Relaxed structures from a DFT study of GaEt3 adsorbed on α-cristobalite SiO2(101) with 4.9 Si-CH3 per nm²

They can include metastable forms and reference structures, such as a clean host or a free molecule. Learned potentials proposed many of the starting structures, and made any amorphous part.

A slab (C14GaH47O56Si32), relaxed in r2SCAN+rVV10 with the first 40 atoms held:
150
Lattice="12.8567 0 0 -2.0524 12.6918 0 0 0 30" pbc="T T F"
H 7.08 2.814 5
H 3.353 5.987 5
H -0.375 9.16 5
H 8.755 12.333 5
H 1.73 0.184 5.474
H 10.859 3.357 5.474
H 7.132 6.53 5.474
H 3.405 9.703 5.474
O 5.86 1.102 6.332
O 2.133 4.275 6.332
O 11.262 7.448 6.332
O 7.535 10.621 6.332
Si 6.589 2.542 6.355
Si 2.862 5.715 6.355
Si -0.866 8.888 6.355
Si 8.264 12.061 6.355
Si 2.254 0.294 6.843
O 9.267 0.518 6.773
Si 11.383 3.467 6.843
O 5.539 3.691 6.773
Si 7.656 6.64 6.843
O 1.812 6.864 6.773
Si 3.929 9.813 6.843
O 10.941 10.037 6.773
O 0 2.816 6.898
O 9.129 5.989 6.898
O 5.402 9.162 6.898
O 1.675 12.335 6.898
Si 5.232 0.017 7.345
O 2.383 1.84 7.29
Si 1.505 3.19 7.345
O 11.512 5.013 7.29
Si 10.634 6.363 7.345
O 7.785 8.186 7.29
Si 6.907 9.536 7.345
O 4.058 11.358 7.29
O 7.806 2.577 7.414
O 4.078 5.75 7.414
O 0.351 8.923 7.414
O 9.48 12.096 7.414
Si 9.102 1.72 7.839
Si 5.376 4.893 7.842
Si 1.649 8.066 7.841
Si 10.778 11.238 7.842
O 10.409 2.671 7.866
O 6.681 5.846 7.865
O 2.953 9.018 7.865
O -0.775 12.193 7.865
O 5.276 0.635 8.841
O 1.548 3.805 8.842
O 10.68 6.977 8.841
O 6.949 10.151 8.842
O 8.882 1.121 9.317
O 5.169 4.295 9.324
O 1.437 7.465 9.32
O 10.573 10.642 9.325
Si 4.744 0.364 10.341
Si 1.02 3.543 10.343
Si 10.143 6.71 10.339
Si 6.416 9.882 10.34
O 0.269 2.114 10.378
O 9.393 5.283 10.37
O 5.662 8.456 10.367
O 1.935 11.63 10.357
O 11.004 0.591 10.797
Si 9.539 1.273 10.781
O 3.713 1.529 10.77
O 7.283 3.765 10.829
Si 5.82 4.447 10.793
O -0.016 4.707 10.762
O 3.551 6.933 10.82
Si 2.09 7.619 10.788
O 9.11 7.879 10.751
O -0.175 10.113 10.84
Si -1.64 10.787 10.798
O 5.383 11.047 10.765
O 9.702 2.822 11.219
O 5.972 6 11.225
O 2.248 9.171 11.215
O -1.491 12.341 11.233
Si 12.487 0.976 11.332
Si 5.038 7.326 11.349
Si 1.322 10.501 11.348
O 5.956 0.391 11.416
O 2.233 3.575 11.414
Si 8.773 4.152 11.353
O 11.355 6.746 11.414
O 7.628 9.916 11.413
O 8.577 0.523 11.835
O 4.849 3.699 11.842
O 1.116 6.877 11.838
O 10.241 10.039 11.843
Si 3.551 2.728 11.857
Si -0.181 5.904 11.851
Si 8.943 9.064 11.851
Si 5.224 12.241 11.856
C 12.355 1.506 13.1
C 8.707 4.705 13.111
C 4.95 7.894 13.102
C 1.271 11.08 13.097
H 11.598 2.284 13.208
H 4.101 8.571 13.224
H 0.522 11.867 13.2
H 7.864 5.384 13.255
H 9.612 5.228 13.423
H 5.847 8.424 13.423
H 2.226 11.486 13.431
H 0.437 1.865 13.523
H 12.02 0.618 13.649
C 3.369 2.096 13.576
C -0.337 5.254 13.566
H 7.942 7.664 13.609
C 8.752 8.392 13.554
C 5.071 11.608 13.578
H 2.555 1.378 13.667
H 11.72 4.52 13.668
H 4.31 10.835 13.673
H 8.563 3.847 13.771
H 0.602 4.77 13.844
H 4.797 7.043 13.77
H 0.99 10.263 13.765
H 4.289 1.597 13.888
H 9.673 7.89 13.858
H 6.026 11.181 13.895
H 3.178 2.916 14.273
H -0.519 6.061 14.279
H 8.549 9.188 14.273
H -1.548 11.378 14.252
H 4.827 12.42 14.267
H 9.286 1.281 14.364
H 8.86 11.52 14.874
H 10.814 9.879 15.012
C 10.938 10.952 15.187
C 9.131 1.487 15.427
H 8.264 2.153 15.504
H 10.661 3.027 15.612
C 9.643 11.633 15.632
H 0.896 3.436 15.654
H 8.849 0.539 15.892
H 1.617 1.004 15.925
H -1.127 11.074 15.931
Ga 11.937 0.864 16.044
C 10.381 2.076 16.08
H 9.248 11.152 16.535
C 0.879 1.468 16.587
C 1.069 2.983 16.633
H 2.077 3.269 16.949
H 10.182 2.325 17.13
H 0.365 3.455 17.322
H 1.074 1.03 17.575

A slab (C14GaH47O56Si32), relaxed in r2SCAN+rVV10 with the first 40 atoms held:
150
Lattice="12.8567 0 0 -2.0524 12.6918 0 0 0 30" pbc="T T F"
H 7.08 2.814 5
H 3.353 5.987 5
H -0.375 9.16 5
H 8.755 12.333 5
H 1.73 0.184 5.474
H 10.859 3.357 5.474
H 7.132 6.53 5.474
H 3.405 9.703 5.474
O 5.86 1.102 6.332
O 2.133 4.275 6.332
O 11.262 7.448 6.332
O 7.535 10.621 6.332
Si 6.589 2.542 6.355
Si 2.862 5.715 6.355
Si -0.866 8.888 6.355
Si 8.264 12.061 6.355
Si 2.254 0.294 6.843
O 9.267 0.518 6.773
Si 11.383 3.467 6.843
O 5.539 3.691 6.773
Si 7.656 6.64 6.843
O 1.812 6.864 6.773
Si 3.929 9.813 6.843
O 10.941 10.037 6.773
O 0 2.816 6.898
O 9.129 5.989 6.898
O 5.402 9.162 6.898
O 1.675 12.335 6.898
Si 5.232 0.017 7.345
O 2.383 1.84 7.29
Si 1.505 3.19 7.345
O 11.512 5.013 7.29
Si 10.634 6.363 7.345
O 7.785 8.186 7.29
Si 6.907 9.536 7.345
O 4.058 11.358 7.29
O 7.806 2.577 7.414
O 4.078 5.75 7.414
O 0.351 8.923 7.414
O 9.48 12.096 7.414
Si 9.103 1.72 7.841
Si 5.376 4.892 7.842
Si 1.648 8.066 7.839
Si 10.778 11.239 7.842
O 10.408 2.672 7.865
O 6.68 5.847 7.865
O 2.954 9.017 7.866
O -0.774 12.191 7.865
O 5.278 0.63 8.841
O 1.547 3.806 8.841
O 10.677 6.981 8.841
O 6.95 10.151 8.842
O 8.892 1.119 9.32
O 5.171 4.296 9.325
O 1.427 7.468 9.317
O 10.571 10.641 9.324
Si 4.742 0.364 10.339
Si 1.015 3.536 10.341
Si 10.147 6.71 10.341
Si 6.424 9.89 10.343
O 0.262 2.109 10.367
O 9.392 5.284 10.36
O 5.674 8.46 10.379
O 1.94 11.628 10.372
O 11.007 0.588 10.819
Si 9.545 1.273 10.788
O 3.709 1.532 10.752
O 7.281 3.767 10.839
Si 5.815 4.44 10.798
O -0.018 4.7 10.766
O 3.551 6.937 10.794
Si 2.086 7.619 10.78
O 9.116 7.875 10.772
O -0.171 10.111 10.827
Si -1.634 10.793 10.793
O 5.387 11.053 10.762
O 9.703 2.825 11.216
O 5.964 5.995 11.233
O 2.248 9.167 11.22
O -1.482 12.345 11.226
Si 12.494 0.98 11.349
Si 8.777 4.155 11.349
Si 5.033 7.322 11.332
O 5.955 0.401 11.413
O 2.228 3.571 11.412
O 11.361 6.739 11.414
O 7.638 9.923 11.412
Si 1.319 10.497 11.353
O 8.573 0.53 11.839
O 4.84 3.692 11.843
O 1.125 6.866 11.835
O 10.254 10.044 11.843
Si 3.542 2.718 11.852
Si -0.177 5.895 11.856
Si 8.954 9.075 11.857
Si 5.222 12.25 11.851
C 12.405 1.548 13.102
C 8.723 4.733 13.098
C 4.897 7.851 13.099
C 1.25 11.049 13.112
H 11.557 2.226 13.223
H 7.972 5.518 13.2
H 4.143 8.632 13.205
H 0.407 11.728 13.255
H 0.446 2.077 13.424
H 9.677 5.142 13.433
H 2.154 11.571 13.427
H 5.836 8.205 13.527
H 2.541 1.317 13.608
C 3.35 2.046 13.554
C -0.333 5.264 13.578
H 4.557 6.963 13.646
C 8.768 8.445 13.577
C 5.066 11.599 13.565
H 11.762 4.49 13.671
H 7.955 7.724 13.665
H 4.263 10.869 13.668
H 12.251 0.698 13.77
H 8.443 3.916 13.766
H 1.105 10.19 13.771
H 6.003 11.11 13.841
H 4.271 1.545 13.859
H 0.621 4.837 13.897
H 9.688 7.948 13.893
H 3.146 2.842 14.273
H 5.902 5.029 14.256
H -0.579 6.076 14.265
H 8.573 9.264 14.272
H 4.889 12.406 14.28
H 1.816 7.622 14.359
H 3.45 5.171 14.863
H 5.405 3.531 15.017
C 5.527 4.604 15.191
C 1.661 7.828 15.422
H 0.793 8.493 15.498
C 4.229 5.285 15.626
H 3.189 9.369 15.606
H 6.276 9.784 15.66
H 6.314 4.729 15.938
H 1.38 6.88 15.887
H 7.002 7.352 15.915
Ga 4.467 7.207 16.04
C 2.91 8.418 16.075
H 3.827 4.804 16.527
C 6.265 7.811 16.583
C 6.453 9.326 16.636
H 7.461 9.613 16.95
H 2.711 8.667 17.125
H 5.75 9.794 17.33
H 6.463 7.369 17.567

A slab (C14GaH47O56Si32), relaxed in r2SCAN+rVV10 with the first 40 atoms held:
150
Lattice="12.8567 0 0 -2.0524 12.6918 0 0 0 30" pbc="T T F"
H 7.08 2.814 5
H 3.353 5.987 5
H -0.375 9.16 5
H 8.755 12.333 5
H 1.73 0.184 5.474
H 10.859 3.357 5.474
H 7.132 6.53 5.474
H 3.405 9.703 5.474
O 5.86 1.102 6.332
O 2.133 4.275 6.332
O 11.262 7.448 6.332
O 7.535 10.621 6.332
Si 6.589 2.542 6.355
Si 2.862 5.715 6.355
Si -0.866 8.888 6.355
Si 8.264 12.061 6.355
Si 2.254 0.294 6.843
O 9.267 0.518 6.773
Si 11.383 3.467 6.843
O 5.539 3.691 6.773
Si 7.656 6.64 6.843
O 1.812 6.864 6.773
Si 3.929 9.813 6.843
O 10.941 10.037 6.773
O 0 2.816 6.898
O 9.129 5.989 6.898
O 5.402 9.162 6.898
O 1.675 12.335 6.898
Si 5.232 0.017 7.345
O 2.383 1.84 7.29
Si 1.505 3.19 7.345
O 11.512 5.013 7.29
Si 10.634 6.363 7.345
O 7.785 8.186 7.29
Si 6.907 9.536 7.345
O 4.058 11.358 7.29
O 7.806 2.577 7.414
O 4.078 5.75 7.414
O 0.351 8.923 7.414
O 9.48 12.096 7.414
Si 9.103 1.719 7.843
Si 5.375 4.892 7.838
Si 1.649 8.066 7.845
Si 10.777 11.239 7.839
O 10.408 2.672 7.865
O 6.679 5.846 7.866
O 2.955 9.018 7.865
O -0.774 12.191 7.865
O 5.266 0.633 8.842
O 1.55 3.803 8.841
O 10.674 6.979 8.841
O 6.962 10.153 8.841
O 8.891 1.125 9.326
O 5.159 4.281 9.312
O 1.447 7.483 9.335
O 10.562 10.634 9.316
Si 4.741 0.363 10.345
Si 1.012 3.538 10.338
Si 10.139 6.707 10.338
O 5.645 8.468 10.342
Si 6.418 9.887 10.334
O 0.257 2.114 10.373
O 9.388 5.279 10.365
O 1.948 11.621 10.376
O -0.02 4.708 10.747
O 11.003 0.591 10.824
Si 9.541 1.274 10.796
O 3.707 1.525 10.781
O 7.277 3.757 10.814
Si 5.815 4.439 10.777
Si 2.077 7.624 10.816
O 9.103 7.871 10.76
O -0.178 10.109 10.813
Si -1.642 10.79 10.783
O 5.392 11.059 10.75
O 3.544 6.947 10.86
O 9.695 2.825 11.233
O 5.975 5.999 11.182
O -1.485 12.343 11.207
Si 12.494 0.977 11.349
Si 8.762 4.152 11.349
Si 5.052 7.327 11.323
O 2.227 9.171 11.274
O 5.962 0.405 11.408
O 2.225 3.574 11.41
O 11.352 6.745 11.409
O 7.617 9.896 11.424
Si 1.3 10.507 11.363
O 8.573 0.525 11.848
O 4.841 3.708 11.834
O 10.24 10.046 11.831
Si 5.221 12.245 11.85
Si 3.543 2.732 11.859
Si -0.195 5.888 11.851
O 1.106 6.859 11.851
Si 8.949 9.064 11.853
C 12.421 1.517 13.112
C 8.663 4.728 13.098
C 5.061 7.858 13.098
C 1.172 11.12 13.096
H 0.439 11.929 13.127
H 7.856 5.456 13.2
H 11.547 2.152 13.27
H 4.142 8.394 13.343
H 5.911 8.494 13.349
H 0.445 2.082 13.418
H 9.584 5.2 13.443
C -0.413 5.205 13.546
H 2.114 11.505 13.488
C 3.365 2.128 13.588
H 11.717 4.393 13.55
C 8.816 8.426 13.575
H 4.252 10.804 13.59
C 5.026 11.572 13.551
H 2.565 1.396 13.695
H 5.123 6.939 13.692
H 7.986 7.733 13.712
H 12.326 0.649 13.768
H 8.439 3.89 13.761
H 9.738 7.9 13.834
H 0.822 10.327 13.76
H 4.296 1.664 13.92
H 0.535 4.814 13.923
H 5.963 11.12 13.885
H -0.758 5.971 14.244
H 3.154 2.965 14.258
H 2.122 8.478 14.277
H 8.696 9.251 14.28
H 4.764 12.358 14.263
H 5.392 4.638 14.381
H 2.699 6.035 14.543
H 0.712 7.599 14.825
C 1.727 7.891 15.109
C 2.625 6.694 15.417
C 5.591 4.544 15.453
H 6.412 3.828 15.561
H 6.697 9.398 15.569
H 6.813 6.329 15.678
H 4.704 4.084 15.897
H 4.189 9.755 15.873
Ga 4.447 7.226 15.969
H 1.648 8.567 15.966
C 5.901 5.892 16.102
H 2.187 6.078 16.212
C 4.765 9.092 16.526
C 6.236 9.505 16.554
H 6.373 10.546 16.863
H 6.122 5.759 17.168
H 6.816 8.882 17.239
H 4.319 9.212 17.522

A slab (C14GaH47O56Si32), relaxed in r2SCAN+rVV10 with the first 40 atoms held:
150
Lattice="12.8567 0 0 -2.0524 12.6918 0 0 0 30" pbc="T T F"
H 7.08 2.814 5
H 3.353 5.987 5
H -0.375 9.16 5
H 8.755 12.333 5
H 1.73 0.184 5.474
H 10.859 3.357 5.474
H 7.132 6.53 5.474
H 3.405 9.703 5.474
O 5.86 1.102 6.332
O 2.133 4.275 6.332
O 11.262 7.448 6.332
O 7.535 10.621 6.332
Si 6.589 2.542 6.355
Si 2.862 5.715 6.355
Si -0.866 8.888 6.355
Si 8.264 12.061 6.355
Si 2.254 0.294 6.843
O 9.267 0.518 6.773
Si 11.383 3.467 6.843
O 5.539 3.691 6.773
Si 7.656 6.64 6.843
O 1.812 6.864 6.773
Si 3.929 9.813 6.843
O 10.941 10.037 6.773
O 0 2.816 6.898
O 9.129 5.989 6.898
O 5.402 9.162 6.898
O 1.675 12.335 6.898
Si 5.232 0.017 7.345
O 2.383 1.84 7.29
Si 1.505 3.19 7.345
O 11.512 5.013 7.29
Si 10.634 6.363 7.345
O 7.785 8.186 7.29
Si 6.907 9.536 7.345
O 4.058 11.358 7.29
O 7.806 2.577 7.414
O 4.078 5.75 7.414
O 0.351 8.923 7.414
O 9.48 12.096 7.414
Si 9.102 1.72 7.841
Si 5.375 4.893 7.841
Si 1.648 8.065 7.843
Si 10.778 11.24 7.841
O 10.408 2.671 7.866
O 6.68 5.845 7.865
O 2.953 9.018 7.865
O -0.773 12.192 7.865
O 5.28 0.646 8.836
O 1.555 3.8 8.841
O 10.673 6.977 8.843
O 6.949 10.152 8.843
O 8.882 1.12 9.319
O 5.161 4.292 9.32
O 1.437 7.471 9.326
O 10.574 10.643 9.324
Si 4.741 0.361 10.327
Si 1.012 3.534 10.335
Si 10.144 6.704 10.343
O 5.67 8.438 10.349
Si 6.416 9.869 10.34
O 1.939 11.62 10.317
O 0.255 2.11 10.369
O 9.395 5.275 10.37
O -0.017 4.71 10.735
O 10.999 0.584 10.806
Si 9.535 1.265 10.788
O 3.699 1.512 10.767
O 7.276 3.759 10.818
Si 5.811 4.437 10.79
O 3.547 6.939 10.833
Si 2.082 7.614 10.799
O 9.111 7.867 10.773
O -0.177 10.12 10.847
Si -1.643 10.799 10.797
O 5.376 11.024 10.777
O 9.688 2.815 11.229
O 5.962 5.986 11.231
O 2.234 9.169 11.232
O -1.491 12.348 11.237
Si 12.48 0.982 11.349
Si 5.043 7.322 11.346
Si 1.324 10.511 11.324
O 5.947 0.379 11.407
O 2.223 3.565 11.411
Si 8.763 4.147 11.35
O 11.359 6.743 11.412
O 7.625 9.9 11.418
O 8.567 0.508 11.834
O 4.842 3.679 11.834
Si -0.185 5.885 11.846
O 1.113 6.861 11.847
O 10.242 10.045 11.839
Si 3.538 2.715 11.85
Si 8.949 9.064 11.86
Si 5.214 12.23 11.855
C 12.357 1.547 13.097
C 8.674 4.719 13.103
C 4.981 7.917 13.089
C 1.313 11.126 13.073
H 11.578 2.307 13.178
H 7.818 5.386 13.225
H 4.243 8.716 13.172
H 0.353 11.6 13.295
H 2.102 11.849 13.281
H 9.566 5.261 13.419
H 5.937 8.31 13.435
H 0.428 1.973 13.482
C -0.388 5.181 13.533
H 2.58 1.32 13.649
C 3.359 2.079 13.568
H 11.651 4.462 13.562
C 8.801 8.444 13.587
C 5.028 11.616 13.582
H 12.077 0.708 13.737
H 8.051 7.661 13.693
H 1.468 10.265 13.731
H 4.188 10.931 13.693
H 8.534 3.869 13.774
H 0.524 4.66 13.832
H 4.677 7.11 13.76
H 4.301 1.631 13.892
H 9.763 8.036 13.91
H 5.934 11.091 13.891
H -0.251 8.347 14.1
H 3.122 2.889 14.262
H -0.591 5.963 14.267
H 8.544 9.262 14.264
H 10.896 11.106 14.319
H 4.875 12.452 14.269
H 2.252 8.355 14.559
H 1.583 6.772 14.897
C 0.146 8.419 15.121
C 1.55 7.821 15.206
C -1.619 11.328 15.336
H -1.413 12.402 15.378
H -0.552 7.85 15.749
Ga 0.038 10.311 15.681
H 3.531 0.417 15.951
H 9.199 11.491 16.136
H 1.948 7.879 16.221
H 9.916 9.896 16.332
H 2.463 10.777 16.257
C 10.137 10.966 16.344
C 1.523 11.075 16.734
C 1.464 12.591 16.913
H 2.599 0.208 17.422
H 10.424 11.223 17.367
H 4.357 0.283 17.5
H 1.529 10.574 17.709
